Relaxed structures from a DFT study of these cases:
- a 2-atom Ni cluster on α-cristobalite SiO2(101) with 4.9 single silanols per nm²
- a single Ni adatom on α-cristobalite SiO2(101) with 4.9 single silanols per nm²
- a 3-atom Ni cluster on α-cristobalite SiO2(101) with 4.9 single silanols per nm²
- a 4-atom Ni cluster on α-cristobalite SiO2(101) with 4.9 single silanols per nm²
- a 5-atom Ni cluster on α-cristobalite SiO2(101) with 4.9 single silanols per nm²
- a 6-atom Ni cluster on α-cristobalite SiO2(101) with 4.9 single silanols per nm²

They can include metastable forms and reference structures, such as a clean host or a free molecule. Learned potentials proposed many of the starting structures, and made any amorphous part.

A slab (H16Ni5O64Si32, net moment 4 μB), relaxed in PBEsol with the first 40 atoms held:
117
Lattice="12.8567 0 0 -2.0524 12.6918 0 0 0 26.8" pbc="T T F"
H 7.08 2.814 2
H 3.353 5.987 2
H -0.375 9.16 2
H 8.755 12.333 2
H 1.73 0.184 2.474
H 10.859 3.357 2.474
H 7.132 6.53 2.474
H 3.405 9.703 2.474
O 5.86 1.102 3.332
O 2.133 4.275 3.332
O 11.262 7.448 3.332
O 7.535 10.621 3.332
Si 6.589 2.542 3.355
Si 2.862 5.715 3.355
Si -0.866 8.888 3.355
Si 8.264 12.061 3.355
Si 2.254 0.294 3.843
O 9.267 0.518 3.774
Si 11.383 3.467 3.843
O 5.539 3.691 3.774
Si 7.656 6.64 3.843
O 1.812 6.864 3.774
Si 3.929 9.813 3.843
O 10.941 10.037 3.774
O 0 2.816 3.898
O 9.129 5.989 3.898
O 5.402 9.162 3.898
O 1.675 12.335 3.898
Si 5.232 0.017 4.345
O 2.383 1.84 4.29
Si 1.505 3.19 4.345
O 11.512 5.013 4.29
Si 10.634 6.363 4.345
O 7.785 8.186 4.29
Si 6.907 9.536 4.345
O 4.058 11.359 4.29
O 7.806 2.578 4.414
O 4.078 5.75 4.414
O 0.351 8.923 4.414
O 9.48 12.096 4.414
Si 9.108 1.717 4.86
O 10.412 2.677 4.881
Si 5.381 4.891 4.855
O 6.685 5.85 4.88
Si 1.648 8.062 4.869
O 2.958 9.017 4.88
Si 10.781 11.237 4.865
O -0.767 12.193 4.88
O 1.552 3.816 5.843
O 10.651 7.034 5.818
O 6.959 10.167 5.839
O 5.235 0.617 5.859
O 8.916 1.138 6.365
O 5.209 4.288 6.353
O 1.431 7.487 6.373
O 10.566 10.682 6.371
O 0.114 2.148 7.277
Si 0.906 3.564 7.304
O 9.263 5.392 7.309
Si 10.024 6.827 7.292
O 5.333 8.678 7.287
Si 6.293 9.991 7.298
Si 4.632 0.421 7.352
O 1.774 11.707 7.42
O -0.121 4.774 7.637
O 8.989 8.012 7.646
O 5.348 11.268 7.611
O 3.668 1.684 7.697
Si 5.755 4.63 7.845
Si 9.459 1.374 7.88
Si 1.931 7.671 7.913
Si 11.074 10.863 7.908
O 5.884 6.234 8.027
O 10.912 0.705 8.097
O 7.204 3.947 8.086
O 3.408 7.016 8.093
O -0.323 10.185 8.082
O 9.625 2.951 8.208
Si 4.928 7.504 8.321
O 2.076 9.234 8.311
O -1.596 12.426 8.314
Si 12.45 1.099 8.41
Si 8.753 4.295 8.38
O 11.226 6.852 8.376
O 5.818 0.462 8.462
O 2.056 3.575 8.455
O 7.402 9.895 8.47
Si 1.194 10.596 8.469
Si 3.432 2.807 8.846
Si -0.378 5.909 8.774
Si 5.124 12.339 8.803
O 8.416 0.685 8.914
O 4.655 3.937 8.855
O 0.929 6.863 8.908
Si 8.773 9.088 8.861
O 10.007 10.145 8.885
O -0.257 1.794 9.886
O 8.997 4.859 9.919
O 5.166 8.077 9.868
H 5.254 9.041 10.027
O 1.22 11.146 9.995
H 9.937 5.007 10.195
O 11.985 5.18 10.162
O 4.944 11.484 10.191
O 3.341 2.216 10.347
O 8.681 8.422 10.324
H 0.53 1.547 10.4
H -0.478 4.31 10.361
H 2.062 11.458 10.362
H 8.007 7.721 10.536
Ni 5.331 4.435 10.669
H 4.136 2.458 10.919
H 5.15 11.948 11.02
Ni 5.884 6.698 11.057
Ni 7.464 4.982 11.156
Ni 6.466 3.039 12.076
Ni 5.883 5.13 12.698

A slab (H16Ni5O64Si32, net moment 4 μB), relaxed in rev-vdW-DF2 with the first 40 atoms held:
117
Lattice="12.8567 0 0 -2.0524 12.6918 0 0 0 26.8" pbc="T T F"
H 7.08 2.814 2
H 3.353 5.987 2
H -0.375 9.16 2
H 8.755 12.333 2
H 1.73 0.184 2.474
H 10.859 3.357 2.474
H 7.132 6.53 2.474
H 3.405 9.703 2.474
O 5.86 1.102 3.332
O 2.133 4.275 3.332
O 11.262 7.448 3.332
O 7.535 10.621 3.332
Si 6.589 2.542 3.355
Si 2.862 5.715 3.355
Si -0.866 8.888 3.355
Si 8.264 12.061 3.355
Si 2.254 0.294 3.843
O 9.267 0.518 3.774
Si 11.383 3.467 3.843
O 5.539 3.691 3.774
Si 7.656 6.64 3.843
O 1.812 6.864 3.774
Si 3.929 9.813 3.843
O 10.941 10.037 3.774
O 0 2.816 3.898
O 9.129 5.989 3.898
O 5.402 9.162 3.898
O 1.675 12.335 3.898
Si 5.232 0.017 4.345
O 2.383 1.84 4.29
Si 1.505 3.19 4.345
O 11.512 5.013 4.29
Si 10.634 6.363 4.345
O 7.785 8.186 4.29
Si 6.907 9.536 4.345
O 4.058 11.359 4.29
O 7.806 2.578 4.414
O 4.078 5.75 4.414
O 0.351 8.923 4.414
O 9.48 12.096 4.414
Si 9.107 1.714 4.867
O 10.414 2.677 4.891
Si 5.379 4.888 4.861
O 6.687 5.849 4.891
Si 1.647 8.06 4.872
O 2.961 9.017 4.891
Si 10.78 11.234 4.87
O -0.766 12.193 4.89
O 1.548 3.832 5.84
O 10.649 7.036 5.823
O 6.949 10.18 5.841
O 5.245 0.64 5.851
O 8.907 1.119 6.368
O 5.194 4.269 6.356
O 1.422 7.47 6.372
O 10.561 10.65 6.367
Si 4.633 0.423 7.339
O 0.12 2.142 7.272
Si 0.896 3.572 7.3
O 9.27 5.363 7.298
Si 10.019 6.812 7.298
O 5.39 8.625 7.292
Si 6.298 9.981 7.309
O 1.809 11.684 7.39
O -0.143 4.774 7.642
O 5.307 11.224 7.645
O 3.629 1.661 7.68
O 8.967 7.987 7.663
Si 9.475 1.335 7.881
Si 5.76 4.569 7.853
Si 1.956 7.646 7.904
Si -1.749 10.83 7.894
O -0.284 10.147 8.038
O 10.933 0.657 8.067
O 7.214 3.884 8.075
O 5.905 6.168 8.089
O 3.431 6.972 8.052
O 9.654 2.916 8.214
Si 4.951 7.456 8.323
O 2.131 9.213 8.301
O -1.554 12.401 8.28
Si 12.472 1.064 8.392
O 2.054 3.597 8.448
Si 8.763 4.256 8.367
O 11.216 6.843 8.394
Si 1.231 10.569 8.441
O 5.822 0.49 8.452
O 7.428 9.923 8.469
Si 3.405 2.784 8.838
Si -0.374 5.912 8.789
Si 5.106 12.331 8.818
O 8.432 0.642 8.917
O 4.673 3.865 8.874
O 0.945 6.858 8.909
Si 8.784 9.09 8.867
O 10.05 10.113 8.888
O -0.242 1.74 9.879
O 8.972 4.841 9.908
O 5.169 8.008 9.882
O 1.236 11.133 9.967
H 5.136 8.967 10.077
H 9.901 4.974 10.211
O -0.836 5.2 10.197
O 4.886 11.501 10.222
O 3.25 2.163 10.33
O 8.69 8.433 10.339
H 0.523 1.464 10.414
H 2.079 11.397 10.369
H -0.388 4.377 10.457
H 8.013 7.749 10.561
Ni 5.299 4.345 10.764
H 4.038 2.296 10.929
H 5.05 11.985 11.05
Ni 7.452 4.914 11.226
Ni 5.82 6.625 11.197
Ni 6.504 2.9 12.112
Ni 5.884 4.996 12.823

A slab (H16Ni6O64Si32, net moment 6 μB), relaxed in r2SCAN+rVV10 with the first 40 atoms held:
118
Lattice="12.8567 0 0 -2.0524 12.6918 0 0 0 26.8" pbc="T T F"
H 7.08 2.814 2
H 3.353 5.987 2
H -0.375 9.16 2
H 8.755 12.333 2
H 1.73 0.184 2.474
H 10.859 3.357 2.474
H 7.132 6.53 2.474
H 3.405 9.703 2.474
O 5.86 1.102 3.332
O 2.133 4.275 3.332
O 11.262 7.448 3.332
O 7.535 10.621 3.332
Si 6.589 2.542 3.355
Si 2.862 5.715 3.355
Si -0.866 8.888 3.355
Si 8.264 12.061 3.355
Si 2.254 0.294 3.843
O 9.267 0.518 3.774
Si 11.383 3.467 3.843
O 5.539 3.691 3.774
Si 7.656 6.64 3.843
O 1.812 6.864 3.774
Si 3.929 9.813 3.843
O 10.941 10.037 3.774
O 0 2.816 3.898
O 9.129 5.989 3.898
O 5.402 9.162 3.898
O 1.675 12.335 3.898
Si 5.232 0.017 4.345
O 2.383 1.84 4.29
Si 1.505 3.19 4.345
O 11.512 5.013 4.29
Si 10.634 6.363 4.345
O 7.785 8.186 4.29
Si 6.907 9.536 4.345
O 4.058 11.359 4.29
O 7.806 2.578 4.414
O 4.078 5.75 4.414
O 0.351 8.923 4.414
O 9.48 12.096 4.414
Si 10.78 11.237 4.845
Si 9.102 1.72 4.857
O 10.409 2.67 4.866
Si 5.378 4.893 4.852
O 6.681 5.849 4.864
Si 1.647 8.062 4.85
O 2.952 9.017 4.867
O -0.775 12.194 4.867
O 5.237 0.672 5.82
O 1.574 3.825 5.824
O 10.667 6.992 5.829
O 6.942 10.149 5.842
O 5.182 4.331 6.349
O 1.415 7.479 6.338
O 10.591 10.635 6.333
O 8.89 1.168 6.362
O -0.009 2.295 7.247
Si 4.618 0.456 7.293
Si 0.9 3.64 7.271
O 9.199 5.376 7.295
Si 10.017 6.773 7.285
O 5.463 8.538 7.296
Si 6.295 9.927 7.303
O 1.824 11.704 7.306
O -0.061 4.9 7.556
O 9.023 8.009 7.598
O 5.314 11.163 7.632
O 3.581 1.633 7.656
Si -1.729 10.928 7.83
Si 9.393 1.367 7.891
Si 5.675 4.531 7.879
Si 1.952 7.67 7.852
O 3.41 6.997 8
O -0.273 10.274 8.046
O 10.867 0.726 8.064
O 7.146 3.898 8.08
O -1.62 12.521 8.073
O 2.118 9.241 8.202
Si 12.399 1.153 8.29
O 9.531 2.929 8.292
O 5.813 6.097 8.282
Si 1.274 10.602 8.346
O 5.814 0.483 8.375
O 2.014 3.557 8.433
Si 8.678 4.298 8.396
O 11.179 6.789 8.41
Si 4.923 7.444 8.357
O 7.449 9.895 8.441
Si 3.375 2.752 8.829
O 4.618 3.79 8.836
Si -0.34 5.947 8.761
Si 8.812 9.095 8.777
O 10.047 10.187 8.817
Si 5.049 12.289 8.771
O 8.384 0.579 8.875
O 0.921 6.955 8.872
O -0.182 1.73 9.82
O 5.047 8.165 9.811
O 8.939 4.892 9.889
O 1.435 11.179 9.88
H -0.258 2.679 10.006
O -0.557 5.096 10.13
H 8.633 5.783 10.096
O 8.761 8.345 10.209
H 2.324 11.35 10.231
O 4.639 11.579 10.175
O 3.308 2.126 10.302
H 5.11 10.782 10.438
H 11.435 5.179 10.546
H 2.626 1.493 10.605
H 4.921 7.635 10.602
Ni 10.567 10.787 10.73
H 9.417 8.68 10.865
Ni 0.335 0.382 11.223
Ni -0.08 11.354 11.174
Ni -0.984 9.428 12.08
Ni 2.062 0.265 12.789
Ni -1.68 11.44 12.863

A slab (H16Ni6O64Si32, net moment 6 μB), relaxed in r2SCAN+rVV10 with the first 40 atoms held:
118
Lattice="12.8567 0 0 -2.0524 12.6918 0 0 0 26.8" pbc="T T F"
H 7.08 2.814 2
H 3.353 5.987 2
H -0.375 9.16 2
H 8.755 12.333 2
H 1.73 0.184 2.474
H 10.859 3.357 2.474
H 7.132 6.53 2.474
H 3.405 9.703 2.474
O 5.86 1.102 3.332
O 2.133 4.275 3.332
O 11.262 7.448 3.332
O 7.535 10.621 3.332
Si 6.589 2.542 3.355
Si 2.862 5.715 3.355
Si -0.866 8.888 3.355
Si 8.264 12.061 3.355
Si 2.254 0.294 3.843
O 9.267 0.518 3.774
Si 11.383 3.467 3.843
O 5.539 3.691 3.774
Si 7.656 6.64 3.843
O 1.812 6.864 3.774
Si 3.929 9.813 3.843
O 10.941 10.037 3.774
O 0 2.816 3.898
O 9.129 5.989 3.898
O 5.402 9.162 3.898
O 1.675 12.335 3.898
Si 5.232 0.017 4.345
O 2.383 1.84 4.29
Si 1.505 3.19 4.345
O 11.512 5.013 4.29
Si 10.634 6.363 4.345
O 7.785 8.186 4.29
Si 6.907 9.536 4.345
O 4.058 11.359 4.29
O 7.806 2.578 4.414
O 4.078 5.75 4.414
O 0.351 8.923 4.414
O 9.48 12.096 4.414
Si 5.375 4.892 4.849
Si 10.776 11.235 4.85
Si 9.102 1.721 4.857
O 10.41 2.67 4.864
O 6.68 5.846 4.863
Si 1.652 8.064 4.851
O 2.951 9.024 4.864
O -0.776 12.189 4.867
O 5.241 0.677 5.816
O 1.566 3.828 5.823
O 10.68 6.976 5.835
O 6.931 10.18 5.825
O 5.151 4.323 6.339
O 10.572 10.635 6.343
O 8.886 1.176 6.363
O 1.473 7.49 6.35
O 0.016 2.267 7.246
Si 4.607 0.462 7.278
Si 0.903 3.627 7.271
O 9.214 5.373 7.322
Si 10.036 6.765 7.296
O 5.519 8.512 7.265
Si 6.295 9.931 7.284
O 1.789 11.722 7.28
O 3.577 1.643 7.641
O -0.072 4.874 7.574
O 9.052 8.017 7.583
O 5.282 11.133 7.647
Si -1.75 10.906 7.845
Si 9.382 1.369 7.895
Si 5.681 4.512 7.856
Si 1.986 7.706 7.871
O 7.146 3.858 8.002
O -0.285 10.267 8.048
O 10.86 0.733 8.054
O 3.452 7.079 8.095
O -1.642 12.493 8.107
O 5.846 6.077 8.241
O 2.115 9.281 8.22
Si 12.392 1.139 8.291
O 9.514 2.922 8.322
Si 1.254 10.629 8.333
O 5.792 0.468 8.37
O 2.026 3.57 8.423
Si 8.653 4.29 8.401
O 11.199 6.783 8.422
Si 4.997 7.444 8.375
O 7.477 9.941 8.392
Si 3.38 2.759 8.816
O 4.635 3.777 8.835
Si -0.311 5.948 8.756
Si 8.797 9.088 8.764
Si 5.033 12.28 8.768
O 8.372 0.56 8.862
O 0.931 6.98 8.853
O 10.071 10.14 8.868
O -0.163 1.718 9.81
O 8.791 4.884 9.899
O 5.179 8.093 9.855
O 1.412 11.244 9.863
H -0.294 2.657 10.013
O -0.471 5.058 10.108
H 8.639 5.822 10.058
O 8.597 8.271 10.147
H 2.31 11.46 10.169
O 4.6 11.605 10.184
O 3.282 2.105 10.281
H 6.041 7.99 10.274
H 2.566 1.494 10.519
H 5.09 10.844 10.507
Ni 10.539 10.666 10.818
H -0.83 5.462 10.902
H 9.056 8.709 10.927
Ni -0.173 11.573 11.055
Ni 0.026 0.312 11.241
Ni 9.059 11.712 12.216
Ni 9.868 9.639 12.78
Ni -1.557 11.398 12.839

A slab (H16Ni6O64Si32, net moment 4 μB), relaxed in r2SCAN+rVV10 with the first 40 atoms held:
118
Lattice="12.8567 0 0 -2.0524 12.6918 0 0 0 26.8" pbc="T T F"
H 7.08 2.814 2
H 3.353 5.987 2
H -0.375 9.16 2
H 8.755 12.333 2
H 1.73 0.184 2.474
H 10.859 3.357 2.474
H 7.132 6.53 2.474
H 3.405 9.703 2.474
O 5.86 1.102 3.332
O 2.133 4.275 3.332
O 11.262 7.448 3.332
O 7.535 10.621 3.332
Si 6.589 2.542 3.355
Si 2.862 5.715 3.355
Si -0.866 8.888 3.355
Si 8.264 12.061 3.355
Si 2.254 0.294 3.843
O 9.267 0.518 3.774
Si 11.383 3.467 3.843
O 5.539 3.691 3.774
Si 7.656 6.64 3.843
O 1.812 6.864 3.774
Si 3.929 9.813 3.843
O 10.941 10.037 3.774
O 0 2.816 3.898
O 9.129 5.989 3.898
O 5.402 9.162 3.898
O 1.675 12.335 3.898
Si 5.232 0.017 4.345
O 2.383 1.84 4.29
Si 1.505 3.19 4.345
O 11.512 5.013 4.29
Si 10.634 6.363 4.345
O 7.785 8.186 4.29
Si 6.907 9.536 4.345
O 4.058 11.359 4.29
O 7.806 2.578 4.414
O 4.078 5.75 4.414
O 0.351 8.923 4.414
O 9.48 12.096 4.414
Si 9.102 1.714 4.842
Si 10.776 11.235 4.843
O 10.403 2.673 4.866
Si 5.385 4.892 4.862
O 6.68 5.855 4.862
Si 1.65 8.065 4.856
O 2.953 9.022 4.864
O -0.776 12.189 4.864
O 5.225 0.66 5.833
O 1.508 3.869 5.808
O 10.636 7.038 5.804
O 6.944 10.195 5.817
O 8.89 1.074 6.311
O 10.562 10.599 6.309
O 5.289 4.321 6.379
O 1.471 7.507 6.365
Si 4.634 0.454 7.321
O 0.174 2.232 7.322
Si 0.914 3.662 7.294
Si 10.039 6.874 7.282
O 5.536 8.541 7.261
Si 6.309 9.959 7.273
O 9.271 5.454 7.38
O 1.801 11.731 7.351
O 9.017 8.07 7.625
O 5.282 11.162 7.618
O 3.637 1.655 7.731
O -0.118 4.853 7.662
Si 9.525 1.34 7.774
Si -1.725 10.857 7.8
O 10.979 0.677 7.895
Si 5.775 4.553 7.916
Si 1.995 7.711 7.888
O 9.637 2.93 7.995
O -0.276 10.164 7.974
O 3.472 7.095 8.078
O -1.526 12.426 8.06
O 7.255 3.963 8.231
Si 12.508 1.07 8.331
O 2.147 3.756 8.332
O 5.871 6.128 8.262
O 11.264 6.959 8.325
O 2.116 9.275 8.284
O 5.856 0.477 8.388
Si 8.829 4.265 8.376
Si 5.005 7.484 8.375
O 7.469 10.021 8.396
Si 1.223 10.619 8.369
Si 5.112 12.303 8.745
O 8.459 0.629 8.817
Si 3.401 2.855 8.801
Si -0.348 6.018 8.769
Si 8.807 9.2 8.771
O 10.095 10.172 8.842
O 4.728 3.782 8.871
O 0.977 6.939 8.88
O 5.157 8.162 9.848
O 1.327 11.303 9.843
O -0.191 1.498 9.853
O 9.271 4.708 9.914
H 10.188 5.079 9.994
O 11.969 5.431 10.179
H 6.036 8.136 10.244
O 8.47 8.535 10.215
O 2.965 2.306 10.267
O 5.057 11.714 10.251
H 4.842 10.786 10.391
H 3.337 1.483 10.596
H -0.475 4.646 10.645
H 1.052 10.79 10.605
Ni 8.918 1.091 10.749
H 9.167 8.088 10.701
Ni 11.136 1.606 10.977
Ni 0.357 2.748 11.171
Ni 9.565 3.233 11.251
H 0.309 3.697 12.421
Ni 11.526 3.211 12.586
Ni 9.81 1.634 12.803

A slab (H16Ni6O64Si32, net moment 4 μB), relaxed in PBEsol with the first 40 atoms held:
118
Lattice="12.8567 0 0 -2.0524 12.6918 0 0 0 26.8" pbc="T T F"
H 7.08 2.814 2
H 3.353 5.987 2
H -0.375 9.16 2
H 8.755 12.333 2
H 1.73 0.184 2.474
H 10.859 3.357 2.474
H 7.132 6.53 2.474
H 3.405 9.703 2.474
O 5.86 1.102 3.332
O 2.133 4.275 3.332
O 11.262 7.448 3.332
O 7.535 10.621 3.332
Si 6.589 2.542 3.355
Si 2.862 5.715 3.355
Si -0.866 8.888 3.355
Si 8.264 12.061 3.355
Si 2.254 0.294 3.843
O 9.267 0.518 3.774
Si 11.383 3.467 3.843
O 5.539 3.691 3.774
Si 7.656 6.64 3.843
O 1.812 6.864 3.774
Si 3.929 9.813 3.843
O 10.941 10.037 3.774
O 0 2.816 3.898
O 9.129 5.989 3.898
O 5.402 9.162 3.898
O 1.675 12.335 3.898
Si 5.232 0.017 4.345
O 2.383 1.84 4.29
Si 1.505 3.19 4.345
O 11.512 5.013 4.29
Si 10.634 6.363 4.345
O 7.785 8.186 4.29
Si 6.907 9.536 4.345
O 4.058 11.359 4.29
O 7.806 2.578 4.414
O 4.078 5.75 4.414
O 0.351 8.923 4.414
O 9.48 12.096 4.414
Si 9.101 1.719 4.871
O 10.415 2.669 4.881
Si 5.378 4.892 4.864
O 6.688 5.847 4.88
Si 1.655 8.063 4.864
O 2.957 9.026 4.881
Si 10.78 11.235 4.864
O -0.768 12.191 4.883
O 5.243 0.683 5.822
O 1.581 3.811 5.836
O 6.943 10.181 5.832
O 10.66 6.967 5.854
O 8.864 1.186 6.389
O 5.153 4.341 6.369
O 1.482 7.485 6.372
O 10.589 10.646 6.372
Si 4.612 0.472 7.293
O -0.033 2.297 7.275
Si 0.904 3.627 7.288
Si 10.04 6.757 7.335
O 5.542 8.495 7.28
Si 6.311 9.925 7.297
O 1.8 11.725 7.304
O 9.212 5.361 7.375
O -0.046 4.908 7.556
O 5.271 11.119 7.647
O 3.574 1.654 7.652
O 9.061 8.014 7.66
Si 9.36 1.355 7.932
Si 5.671 4.519 7.902
Si 1.996 7.707 7.901
Si -1.73 10.947 7.879
O 10.839 0.703 8.074
O 7.135 3.847 8.058
O 3.465 7.078 8.148
O -0.268 10.283 8.092
O -1.624 12.546 8.107
O 2.138 9.284 8.246
Si 12.361 1.163 8.333
O 5.86 6.081 8.318
O 5.806 0.496 8.384
O 9.501 2.904 8.395
Si 5.013 7.459 8.425
O 7.489 9.966 8.416
Si 1.279 10.639 8.38
O 2.01 3.561 8.463
Si 8.644 4.285 8.467
O 11.212 6.783 8.463
Si -0.293 5.939 8.778
Si 8.81 9.115 8.827
Si 5.013 12.254 8.784
O 8.365 0.525 8.915
Si 3.37 2.744 8.86
O 4.616 3.788 8.882
O 0.945 6.983 8.903
O 10.088 10.177 8.909
O -0.274 1.783 9.858
O 5.205 8.154 9.896
O 1.511 11.224 9.919
H -0.33 2.75 10.031
O 8.794 4.878 9.974
O -0.455 5.006 10.114
H 8.619 5.825 10.122
O 8.598 8.362 10.25
H 2.443 11.401 10.205
O 4.528 11.536 10.178
O 3.276 2.082 10.326
H 6.097 8.08 10.285
H 4.916 10.666 10.384
H 2.61 1.375 10.536
Ni 10.59 10.793 10.787
H 11.927 5.368 10.878
H 9.026 8.893 11.029
Ni -0.048 11.68 10.956
Ni 0.177 0.394 11.143
Ni 9.271 11.925 12.26
Ni -1.43 11.457 12.723
Ni 9.814 9.8 12.76

A slab (H16Ni6O64Si32, net moment 6 μB), relaxed in rev-vdW-DF2 with the first 40 atoms held:
118
Lattice="12.8567 0 0 -2.0524 12.6918 0 0 0 26.8" pbc="T T F"
H 7.08 2.814 2
H 3.353 5.987 2
H -0.375 9.16 2
H 8.755 12.333 2
H 1.73 0.184 2.474
H 10.859 3.357 2.474
H 7.132 6.53 2.474
H 3.405 9.703 2.474
O 5.86 1.102 3.332
O 2.133 4.275 3.332
O 11.262 7.448 3.332
O 7.535 10.621 3.332
Si 6.589 2.542 3.355
Si 2.862 5.715 3.355
Si -0.866 8.888 3.355
Si 8.264 12.061 3.355
Si 2.254 0.294 3.843
O 9.267 0.518 3.774
Si 11.383 3.467 3.843
O 5.539 3.691 3.774
Si 7.656 6.64 3.843
O 1.812 6.864 3.774
Si 3.929 9.813 3.843
O 10.941 10.037 3.774
O 0 2.816 3.898
O 9.129 5.989 3.898
O 5.402 9.162 3.898
O 1.675 12.335 3.898
Si 5.232 0.017 4.345
O 2.383 1.84 4.29
Si 1.505 3.19 4.345
O 11.512 5.013 4.29
Si 10.634 6.363 4.345
O 7.785 8.186 4.29
Si 6.907 9.536 4.345
O 4.058 11.359 4.29
O 7.806 2.578 4.414
O 4.078 5.75 4.414
O 0.351 8.923 4.414
O 9.48 12.096 4.414
Si 9.102 1.717 4.876
O 10.418 2.67 4.891
Si 5.377 4.889 4.867
O 6.689 5.847 4.89
Si 1.653 8.06 4.87
O 2.959 9.025 4.891
Si 10.778 11.232 4.869
O -0.767 12.191 4.894
O 5.236 0.682 5.828
O 1.569 3.831 5.836
O 10.681 6.984 5.846
O 6.933 10.186 5.836
O 8.867 1.166 6.389
O 5.144 4.309 6.363
O 1.463 7.474 6.376
O 10.573 10.625 6.372
Si 4.603 0.458 7.301
O 0.029 2.24 7.269
Si 0.905 3.619 7.295
O 9.236 5.34 7.338
Si 10.037 6.756 7.316
O 5.526 8.489 7.28
Si 6.291 9.927 7.302
O 1.798 11.699 7.308
O -0.096 4.86 7.596
O 9.024 7.997 7.611
O 3.552 1.633 7.67
O 5.253 11.122 7.664
Si 9.391 1.337 7.926
Si 5.699 4.487 7.885
Si 2.001 7.674 7.904
Si -1.735 10.882 7.883
O 7.166 3.807 8.013
O 10.87 0.671 8.052
O 3.47 7.021 8.11
O -0.269 10.22 8.091
O -1.602 12.474 8.169
Si 12.398 1.115 8.329
O 5.894 6.058 8.28
O 2.159 9.255 8.263
O 5.797 0.492 8.398
O 9.553 2.893 8.377
Si 8.672 4.264 8.438
Si 5.015 7.42 8.408
O 7.474 9.958 8.424
Si 1.278 10.602 8.381
O 2.03 3.59 8.46
O 11.202 6.801 8.456
Si -0.319 5.931 8.798
Si 8.783 9.073 8.806
Si 5.02 12.267 8.805
O 8.384 0.528 8.916
Si 3.377 2.751 8.863
O 4.652 3.761 8.884
O 0.946 6.951 8.906
O 10.078 10.115 8.914
O -0.207 1.704 9.866
O 8.793 4.87 9.945
O 5.181 8.08 9.898
O 1.444 11.215 9.923
H -0.392 2.646 10.068
H 8.614 5.815 10.097
O -0.501 5.029 10.154
O 8.558 8.246 10.195
H 2.361 11.399 10.233
O 4.554 11.582 10.222
O 3.28 2.103 10.342
H 6.051 7.973 10.323
H 5.037 10.801 10.541
H 2.573 1.462 10.572
H 11.969 5.436 10.945
Ni 10.499 10.662 10.878
H 8.984 8.693 11.003
Ni -0.143 11.595 11.115
Ni 0.008 0.273 11.312
Ni 9.025 11.657 12.368
Ni 9.855 9.554 12.848
Ni -1.561 11.321 12.858
